Relaxed crystal structures

NdIrP (I41md), relaxed in r2SCAN:
{"group": "I4_1md", "cell": {"a": 4.11, "c": 14.119}, "sites": [["Nd", "4a", 0, 0, 0], ["Ir", "4a", 0, 0, 0.4112], ["P", "4a", 0, 0, 0.5791]]}

BaIrPH (P4/nmm), relaxed in r2SCAN:
{"group": "P4/nmm", "origin": 2, "cell": {"a": 4.007, "c": 9.539}, "sites": [["Ba", "2c", 0.25, 0.25, 0.1716], ["Ir", "2b", 0.75, 0.25, 0.5], ["P", "2c", 0.25, 0.25, 0.6328], ["H", "2a", 0.75, 0.25, 0]]}

Nd2IrP2 (P63/mmc), relaxed in r2SCAN:
{"group": "P6_3/mmc", "cell": {"a": 4.068, "c": 15.552}, "sites": [["Nd", "4f", "1/3", "2/3", 0.1126], ["P", "2a", 0, 0, 0], ["Ir", "2b", 0, 0, 0.25], ["P", "2d", "1/3", "2/3", 0.75]]}

La7Ir2P6 (P-3m1), relaxed in PBEsol:
{"group": "P-3m1", "cell": {"a": 4.238, "c": 24.923}, "sites": [["Ir", "2d", "1/3", "2/3", 0.0005], ["La", "2c", 0, 0, 0.0849], ["P", "2d", "1/3", "2/3", 0.8457], ["La", "2d", "1/3", "2/3", 0.2242], ["P", "2c", 0, 0, 0.2924], ["La", "2d", "1/3", "2/3", 0.6378], ["P", "2d", "1/3", "2/3", 0.4308], ["La", "1b", 0, 0, 0.5]]}

Pr7Ir2Sb2P4 (P-3m1), relaxed in r2SCAN:
{"group": "P-3m1", "cell": {"a": 4.294, "c": 25.706}, "sites": [["Ir", "2d", "1/3", "2/3", 0.0012], ["Pr", "2c", 0, 0, 0.0806], ["Sb", "2d", "1/3", "2/3", 0.8411], ["Pr", "2d", "1/3", "2/3", 0.2381], ["P", "2c", 0, 0, 0.3014], ["Pr", "2d", "1/3", "2/3", 0.631], ["P", "2d", "1/3", "2/3", 0.4338], ["Pr", "1b", 0, 0, 0.5]]}

SrPr3IrP3 (R-3m), relaxed in PBEsol:
{"group": "R-3m", "cell": {"a": 4.215, "c": 85.28}, "sites": [["Ir", "6c", 0, 0, 0.3332], ["Pr", "6c", 0, 0, 0.0246], ["P", "6c", 0, 0, 0.3776], ["Pr", "6c", 0, 0, 0.7308], ["P", "6c", 0, 0, 0.0837], ["Pr", "6c", 0, 0, 0.4366], ["P", "6c", 0, 0, 0.7899], ["Sr", "6c", 0, 0, 0.1419]]}

CsIr2P2 (I4/mmm), relaxed in PBEsol:
{"group": "I4/mmm", "cell": {"a": 3.923, "c": 14.145}, "sites": [["Cs", "2a", 0, 0, 0], ["Ir", "4d", 0, 0.5, 0.25], ["P", "4e", 0, 0, 0.34]]}
